Relaxed structures from a DFT study of Te on As's site at the As core of the 90° Shockley partial in GaAs (F-43m)

They can include metastable forms and reference structures, such as a clean host or a free molecule. Learned potentials proposed many of the starting structures, and made any amorphous part.

The defect in the dipole's cell (As287Ga288Te, charge -2, net moment 1 μB), relaxed in r2SCAN:
576
Lattice="19.6274 -19.6999 0.0151 21.968 19.6999 -0.0305 0 0 16.0337" pbc="T T T"
As 20.429 -16.829 0.016
Ga 22.717 -15.997 0.014
As 15.661 -13.551 0.013
As 22.619 -13.54 0.01
Ga 17.983 -12.724 0.013
As 10.973 -10.285 0.015
As 17.959 -10.263 0.01
Ga 20.28 -9.441 0.007
As 20.317 -6.984 0.008
As 27.191 -6.992 -0.003
Ga 15.697 -6.153 0.001
Ga 22.635 -6.155 0.003
Ga 29.494 -6.207 0.008
Ga 8.6 -6.121 0.016
As 29.551 -3.771 0.01
As 8.51 -3.663 0.018
As 22.75 -3.699 0.005
Ga 3.822 -2.866 0.015
Ga 18.187 -2.878 0.002
Ga 25.067 -2.862 -0.003
As 18.522 -0.433 0.002
As 25.336 -0.412 -0.003
As 38.269 -0.446 0.006
Ga 1.135 0.414 0.028
As 35.415 2.786 0.015
As 21.129 2.864 -0.002
As 28.095 2.856 0.004
As 14.354 3 -0.009
Ga 30.507 3.612 0.045
Ga 16.637 3.747 -0.001
Ga 23.461 3.7 0
Ga 37.72 3.689 -0.01
As 30.567 6.101 0.02
As 16.709 6.182 0
As 23.577 6.158 -0.003
Ga 32.918 6.91 -0.007
Ga 19.003 6.985 -0.006
Ga 25.907 6.977 0.003
As 19.026 9.43 -0.005
As 25.945 9.439 -0.004
Ga 14.43 10.215 0.012
Ga 21.323 10.26 -0.01
Ga 28.272 10.26 0.004
As 14.405 12.649 0.039
As 21.289 12.713 -0.014
As 28.249 12.725 -0.009
Ga 16.695 13.455 0.011
Ga 23.59 13.541 -0.015
As 23.488 15.995 -0.021
Ga 18.869 16.791 -0.008
As 36.257 -3.813 0.052
Ga 31.837 -2.968 0.1
As 3.473 -0.414 0.081
Ga 7.917 0.4 0.058
As 32.166 -0.576 0.241
Ga 35.972 0.364 0.188
Ga 13.884 0.618 0.272
Ga 11.642 0.611 1.307
Ga 12.178 -6.06 1.942
As 12.242 -3.575 1.853
As 10.964 2.933 1.897
Ga 8.703 7.023 1.944
As 16.974 -16.83 2.015
Ga 19.273 -15.993 2.019
As 19.163 -13.539 2.014
As 26.046 -13.5 1.989
Ga 14.453 -12.765 2.02
Ga 21.468 -12.718 2.011
As 14.459 -10.277 2.01
As 21.435 -10.263 2.009
As 28.309 -10.246 1.985
Ga 30.621 -9.488 1.995
Ga 9.816 -9.405 2.023
Ga 16.792 -9.444 2.017
Ga 23.736 -9.431 2.008
As 30.617 -7.064 1.996
As 16.835 -6.975 2.021
As 23.765 -6.981 2.006
As 9.831 -6.908 2.014
Ga 19.172 -6.16 2.015
Ga 26.071 -6.168 1.999
As 5.036 -3.668 2.027
As 19.296 -3.701 2.022
As 26.158 -3.717 1.998
Ga 21.633 -2.865 2.011
Ga 28.462 -2.914 1.997
Ga 35.121 -2.892 2.026
Ga 14.683 -2.816 1.981
As 28.696 -0.46 1.957
As 34.635 -0.512 1.974
As 21.907 -0.414 2.021
Ga 17.493 0.403 2.034
Ga 24.238 0.432 2
Ga 39.346 0.42 2.004
As 4.238 2.873 2.003
As 17.709 2.86 2.003
As 24.6 2.876 2.01
Ga 34.135 3.529 2.015
Ga 20.011 3.691 2.007
Ga 26.972 3.686 2.02
Ga 6.491 3.759 1.963
Ga 13.207 3.822 1.968
As 34.088 6.044 1.996
As 20.125 6.146 2
As 13.266 6.241 1.997
As 27.069 6.153 2.011
Ga 29.424 6.943 2.032
Ga 15.572 6.984 2.003
Ga 22.433 6.983 2.002
As 15.583 9.417 2.01
As 22.474 9.441 1.997
As 29.456 9.432 2.009
Ga 17.877 10.227 2.005
Ga 24.787 10.272 1.999
As 17.85 12.667 2.009
As 24.767 12.733 1.993
Ga 20.129 13.518 1.994
Ga 27.084 13.571 1.998
As 20.033 15.967 1.99
Ga 22.307 16.811 1.986
As 22.021 19.269 1.999
Ga 32.896 -6.237 2.068
As 32.874 -3.808 2.13
Ga 7.355 -2.792 2.065
As 15.204 -0.405 2.062
Ga 4.666 0.426 2.07
As 31.683 2.731 2.06
As 7.048 -0.336 2.205
Ga 31.03 0.309 2.202
As 11.753 -0.364 3.634
Ga 11.194 -2.754 3.914
Ga 27.643 0.389 3.949
Ga 35.879 0.38 3.867
Ga 9.854 3.809 3.926
As 9.845 6.241 3.941
As 20.438 -16.825 4.025
Ga 22.728 -15.994 4.025
As 15.678 -13.546 4.017
As 22.617 -13.543 4.017
Ga 17.995 -12.721 4.018
Ga 24.907 -12.717 4.009
As 10.977 -10.273 4.023
As 17.97 -10.262 4.016
As 24.866 -10.271 4.008
Ga 27.162 -9.467 3.995
Ga 13.3 -9.399 4.005
Ga 20.288 -9.442 4.014
As 20.327 -6.985 4.014
As 27.162 -7.036 4.002
As 13.322 -6.907 3.984
Ga 29.472 -6.313 3.997
Ga 22.64 -6.153 4.01
Ga 15.677 -6.117 4.023
Ga 8.678 -6.007 4.025
As 29.469 -3.903 3.982
As 36.26 -3.765 4.006
As 22.758 -3.7 4.01
As 15.773 -3.65 4.035
As 8.707 -3.498 4.031
Ga 3.801 -2.876 4.022
Ga 18.154 -2.857 4.025
Ga 25.074 -2.872 4.003
As 3.474 -0.42 4.027
As 25.328 -0.42 4.003
As 38.228 -0.431 3.98
Ga 1.161 0.423 4.014
Ga 14.05 0.393 4.049
As 28.135 2.823 4.022
As 35.438 2.827 3.999
As 14.277 2.869 3.957
As 21.135 2.867 4.013
As 7.571 3.002 3.993
Ga 16.573 3.676 4
Ga 23.465 3.707 4.011
Ga 37.747 3.694 3.985
As 16.679 6.129 4.003
As 30.591 6.075 4.046
As 23.585 6.168 4.006
Ga 32.933 6.928 4
Ga 12.136 7.027 4
Ga 18.98 6.951 4.004
Ga 25.916 6.997 4.006
As 19.017 9.4 4.002
As 12.131 9.453 4.002
As 25.966 9.466 4.001
Ga 14.44 10.213 4.013
Ga 21.312 10.245 4.001
Ga 28.3 10.305 4.003
As 14.426 12.641 4.029
As 21.284 12.699 3.997
As 28.309 12.789 3.996
Ga 16.698 13.493 4.004
Ga 23.582 13.531 3.996
As 23.477 15.984 3.992
Ga 18.881 16.813 3.989
Ga 31.695 -3.031 4.144
As 18.492 -0.412 4.091
Ga 20.83 0.417 4.052
Ga 30.577 3.571 4.073
Ga 8.079 0.614 4.291
As 31.193 -0.628 4.6
Ga 10.315 0.604 5.331
As 28.922 -0.601 5.775
As 34.88 -0.47 5.885
As 10.937 2.929 5.908
As 16.967 -16.828 6.029
Ga 19.271 -15.997 6.031
As 19.162 -13.54 6.026
As 26.043 -13.498 6.028
Ga 14.502 -12.713 6.019
Ga 21.468 -12.721 6.024
As 21.433 -10.264 6.021
As 14.482 -10.242 6.007
As 28.311 -10.25 6
Ga 30.613 -9.466 6.023
Ga 9.816 -9.4 6.025
Ga 16.813 -9.429 6.018
Ga 23.735 -9.435 6.011
As 16.854 -6.969 6.013
As 23.763 -6.986 6.015
As 30.611 -7.039 6.025
As 9.829 -6.907 6.028
Ga 32.913 -6.278 6.048
Ga 19.188 -6.156 6.018
Ga 26.071 -6.185 6.01
Ga 12.175 -6.059 6.009
As 5.012 -3.697 6.017
As 19.316 -3.701 6.015
As 26.148 -3.74 6.01
As 12.229 -3.57 6.007
Ga 28.455 -2.999 5.973
Ga 21.654 -2.866 6.019
Ga 35.105 -2.934 5.987
Ga 7.317 -2.813 6.017
As 21.973 -0.419 6.032
Ga 24.294 0.434 6.022
Ga 39.334 0.421 5.979
As 4.232 2.88 6.02
As 17.682 2.859 6.014
As 24.61 2.882 6.012
Ga 13.227 3.72 5.971
Ga 19.999 3.681 6.011
Ga 26.974 3.695 5.997
Ga 34.244 3.669 6.017
Ga 6.495 3.762 6.023
As 20.118 6.139 6.009
As 34.151 6.14 6.005
As 13.252 6.169 5.99
As 27.071 6.16 6.008
Ga 8.707 7.013 5.963
Ga 15.554 6.957 6.004
Ga 22.427 6.976 6.006
Ga 29.42 6.967 6.019
As 15.578 9.395 6.01
As 22.47 9.433 6.005
As 29.454 9.448 6.008
Ga 17.872 10.218 6.001
Ga 24.783 10.261 6.003
As 17.852 12.661 5.992
As 24.759 12.718 5.999
Ga 20.13 13.522 5.999
Ga 27.073 13.55 5.994
As 20.036 15.976 5.992
Ga 22.312 16.822 5.998
As 22.043 19.284 6
As 32.886 -3.852 6.085
Ga 14.638 -2.786 6.062
As 6.767 -0.401 6.098
Ga 4.49 0.418 6.064
Ga 17.306 0.415 6.086
As 31.914 2.803 6.089
As 14.916 -0.335 6.205
Ga 32.615 0.408 6.285
As 10.205 -0.388 7.638
Ga 10.819 -2.777 7.915
Ga 27.915 0.416 7.931
Ga 35.945 0.366 7.883
Ga 9.869 3.778 7.929
As 20.433 -16.826 8.041
Ga 22.721 -15.993 8.036
As 15.674 -13.541 8.03
As 22.623 -13.535 8.03
Ga 17.994 -12.717 8.032
Ga 24.904 -12.671 8.02
As 10.98 -10.259 8.034
As 17.968 -10.254 8.028
As 24.88 -10.228 8.018
Ga 13.312 -9.423 8.016
Ga 20.288 -9.435 8.026
Ga 27.184 -9.423 8.004
As 20.329 -6.976 8.027
As 27.209 -6.978 8.015
As 13.355 -6.949 7.992
Ga 29.516 -6.184 8.028
Ga 8.6 -6.12 8.034
Ga 15.703 -6.145 8.021
Ga 22.649 -6.148 8.023
As 36.255 -3.804 7.973
As 8.51 -3.662 8.038
As 15.832 -3.688 8.016
As 22.777 -3.69 8.023
As 29.573 -3.732 8.019
Ga 3.827 -2.865 8.037
Ga 18.192 -2.872 8.024
Ga 25.103 -2.856 8.016
As 18.529 -0.428 8.025
As 25.508 -0.415 7.956
As 38.256 -0.442 7.983
Ga 20.853 0.416 8.018
As 35.439 2.809 8.016
As 7.627 2.882 8.003
As 21.131 2.866 8.016
As 28.182 2.863 7.974
As 14.351 3.001 8.008
Ga 30.595 3.621 8.043
Ga 23.462 3.704 8.011
Ga 37.746 3.696 8.011
Ga 16.633 3.751 8.016
As 30.595 6.11 8.013
As 9.837 6.213 7.963
As 16.705 6.184 8.014
As 23.576 6.161 8.012
Ga 32.937 6.948 8.008
Ga 12.134 6.994 7.992
Ga 19.001 6.985 8.011
Ga 25.906 6.978 8.011
As 12.129 9.425 8.003
As 19.027 9.428 8.008
As 25.945 9.44 8.01
Ga 14.438 10.192 8.014
Ga 21.323 10.261 8.008
Ga 28.271 10.266 8.012
As 14.422 12.619 8.03
As 21.292 12.713 8.005
As 28.249 12.729 8.005
Ga 16.7 13.458 7.987
Ga 23.592 13.542 8.005
As 23.494 15.995 8.001
Ga 18.87 16.795 7.99
Ga 31.897 -3.022 8.143
As 3.485 -0.413 8.11
Ga 1.153 0.419 8.063
Ga 7.917 0.401 8.079
Ga 13.879 0.619 8.292
As 32.439 -0.626 8.53
Ga 11.64 0.611 9.326
As 34.72 -0.644 9.726
As 12.242 -3.574 9.872
As 10.963 2.933 9.915
As 16.97 -16.831 10.041
Ga 19.273 -15.992 10.044
As 19.163 -13.538 10.036
As 26.045 -13.498 10.009
Ga 14.457 -12.761 10.033
Ga 21.469 -12.714 10.032
As 14.462 -10.273 10.028
As 21.44 -10.258 10.028
As 28.304 -10.244 10.007
Ga 30.609 -9.48 10.021
Ga 9.818 -9.401 10.045
Ga 16.795 -9.441 10.034
Ga 23.744 -9.422 10.027
As 30.603 -7.053 10.031
As 16.841 -6.971 10.039
As 23.781 -6.971 10.026
As 9.832 -6.906 10.034
Ga 19.179 -6.156 10.032
Ga 26.089 -6.15 10.02
Ga 12.179 -6.058 9.963
As 5.036 -3.67 10.048
As 19.312 -3.695 10.038
As 26.197 -3.697 10.021
Ga 35.11 -3.059 9.98
Ga 21.654 -2.859 10.026
Ga 28.512 -2.897 10.036
Ga 14.683 -2.814 9.999
As 21.98 -0.411 10.016
As 28.824 -0.447 10.006
Ga 24.348 0.422 9.979
Ga 39.303 0.417 10.001
As 4.24 2.874 10.024
As 17.708 2.866 10.02
As 24.623 2.874 10.002
Ga 34.117 3.545 10.008
Ga 20.011 3.696 10.022
Ga 26.992 3.673 10
Ga 6.491 3.76 9.983
Ga 13.205 3.822 9.986
As 27.079 6.146 10.004
As 34.093 6.056 10.007
As 13.266 6.24 10.015
As 20.123 6.151 10.017
Ga 8.701 7.024 9.964
Ga 15.572 6.982 10.02
Ga 22.432 6.984 10.017
Ga 29.426 6.959 10.02
As 15.582 9.413 10.025
As 22.473 9.442 10.015
As 29.457 9.442 10.013
Ga 17.875 10.226 10.011
Ga 24.788 10.27 10.014
As 17.846 12.667 10
As 24.767 12.731 10.013
Ga 20.125 13.517 10.007
Ga 27.084 13.568 10.016
As 20.024 15.968 9.996
Ga 22.299 16.813 10
As 21.99 19.27 10.01
Ga 32.912 -6.338 10.068
As 32.884 -3.937 10.14
Ga 7.355 -2.792 10.085
As 15.203 -0.403 10.078
Ga 4.668 0.426 10.097
Ga 17.49 0.408 10.05
As 31.673 2.79 10.09
As 7.049 -0.337 10.227
Ga 31.118 0.372 10.298
As 11.753 -0.364 11.652
Ga 35.746 0.363 11.819
Ga 11.194 -2.754 11.932
As 38.131 -0.445 11.948
Ga 9.854 3.807 11.944
As 20.438 -16.825 12.044
Ga 22.729 -15.99 12.044
As 15.653 -13.571 12.036
As 22.62 -13.537 12.035
Ga 17.978 -12.736 12.038
Ga 24.912 -12.704 12.027
As 10.979 -10.284 12.044
As 17.963 -10.273 12.033
As 24.878 -10.253 12.027
Ga 13.297 -9.406 12.025
Ga 20.284 -9.446 12.032
Ga 27.175 -9.434 12.016
As 20.33 -6.987 12.03
As 27.192 -6.992 12.026
As 13.322 -6.912 12.002
Ga 29.496 -6.21 12.035
Ga 15.677 -6.12 12.04
Ga 22.647 -6.148 12.028
Ga 8.678 -6.009 12.044
As 29.55 -3.775 12.044
As 36.265 -3.809 11.999
As 15.776 -3.651 12.049
As 22.777 -3.694 12.026
Ga 3.793 -2.877 12.039
Ga 18.158 -2.856 12.036
Ga 25.1 -2.859 12.027
As 3.454 -0.422 12.043
As 25.396 -0.41 12.015
Ga 1.134 0.418 12.029
Ga 20.855 0.415 12.039
Ga 27.73 0.423 12.014
As 35.371 2.796 12.003
As 14.278 2.869 11.974
As 21.144 2.866 12.019
As 28.114 2.864 12.029
As 7.573 3 12.011
Ga 16.574 3.681 12.018
Ga 23.477 3.699 12.013
Ga 37.71 3.665 12.006
As 16.678 6.135 12.024
As 30.568 6.129 12.045
As 9.844 6.238 11.958
As 23.591 6.162 12.014
Ga 32.927 6.913 12.025
Ga 12.134 7.024 12.016
Ga 18.978 6.959 12.021
Ga 25.923 6.986 12.012
As 12.128 9.448 12.018
As 19.011 9.41 12.02
As 25.969 9.457 12.013
Ga 14.442 10.193 12.038
Ga 21.309 10.247 12.018
Ga 28.3 10.3 12.018
As 21.276 12.702 12.015
As 28.31 12.784 12.013
Ga 16.7 13.452 12.008
Ga 23.576 13.531 12.013
As 23.467 15.985 12.008
Ga 18.87 16.803 11.995
As 8.707 -3.499 12.05
Ga 31.82 -2.934 12.111
As 18.508 -0.412 12.093
Ga 14.05 0.394 12.065
Ga 30.513 3.656 12.085
As 14.425 12.612 12.06
As 32.244 -0.563 12.186
Ga 8.082 0.613 12.311
Ga 10.316 0.604 13.349
As 10.939 2.929 13.925
As 16.945 -16.835 14.042
Ga 19.258 -16.005 14.044
As 19.154 -13.547 14.043
As 26.042 -13.499 14.043
Ga 14.446 -12.777 14.039
Ga 21.463 -12.722 14.04
As 14.457 -10.287 14.024
As 21.434 -10.264 14.037
As 28.306 -10.252 14.016
Ga 16.791 -9.456 14.034
Ga 30.606 -9.469 14.034
Ga 9.816 -9.408 14.045
Ga 23.737 -9.426 14.028
As 16.842 -6.989 14.028
As 23.771 -6.974 14.032
As 30.6 -7.045 14.04
As 9.829 -6.913 14.045
Ga 19.178 -6.167 14.031
Ga 26.079 -6.152 14.029
Ga 12.175 -6.062 14.025
As 5.01 -3.701 14.032
As 19.309 -3.71 14.026
As 26.181 -3.702 14.037
As 12.23 -3.573 14.023
Ga 35.148 -3.139 14.046
Ga 21.647 -2.872 14.026
Ga 28.491 -2.888 14.042
Ga 7.314 -2.814 14.032
As 21.962 -0.424 14.03
As 28.784 -0.445 14.034
Ga 24.278 0.432 14.013
Ga 39.251 0.411 13.983
As 4.234 2.878 14.035
As 17.688 2.859 14.027
As 24.599 2.88 14.027
Ga 34.09 3.487 14.049
Ga 13.229 3.719 13.987
Ga 20.006 3.68 14.021
Ga 26.956 3.702 14.03
Ga 6.496 3.761 14.038
As 34.089 6.018 14.026
As 20.12 6.14 14.023
As 13.255 6.167 14.005
As 27.064 6.165 14.027
Ga 8.705 7.011 13.978
Ga 15.554 6.96 14.029
Ga 22.433 6.97 14.02
Ga 29.411 6.972 14.048
As 15.575 9.4 14.043
As 22.47 9.429 14.019
As 29.451 9.45 14.03
Ga 17.868 10.224 14.025
Ga 24.785 10.255 14.018
As 17.838 12.669 14.026
As 24.757 12.713 14.013
Ga 20.118 13.523 14.018
Ga 27.071 13.545 14.011
As 20.018 15.979 14.01
Ga 22.296 16.823 14.011
As 21.987 19.283 14.003
Ga 32.898 -6.287 14.072
As 32.865 -3.877 14.105
Ga 14.639 -2.787 14.075
Te 34.768 -0.541 14.071
As 6.762 -0.402 14.112
Ga 4.485 0.415 14.075
Ga 17.315 0.414 14.091
As 31.652 2.736 14.082
As 14.922 -0.336 14.217
Ga 31.159 0.266 14.169
As 10.205 -0.389 15.654
Ga 10.819 -2.778 15.93
Ga 9.87 3.778 15.944
Ga 24.9 -12.677 16.035
As 24.873 -10.236 16.034
Ga 13.302 -9.44 16.03
Ga 27.176 -9.433 16.02
As 13.35 -6.961 16.007
As 15.827 -3.694 16.03
Ga 20.842 0.414 16.023
Ga 27.66 0.421 15.991
As 7.628 2.882 16.018
As 9.839 6.212 15.977
Ga 12.136 6.992 16.005
As 12.132 9.421 16.011
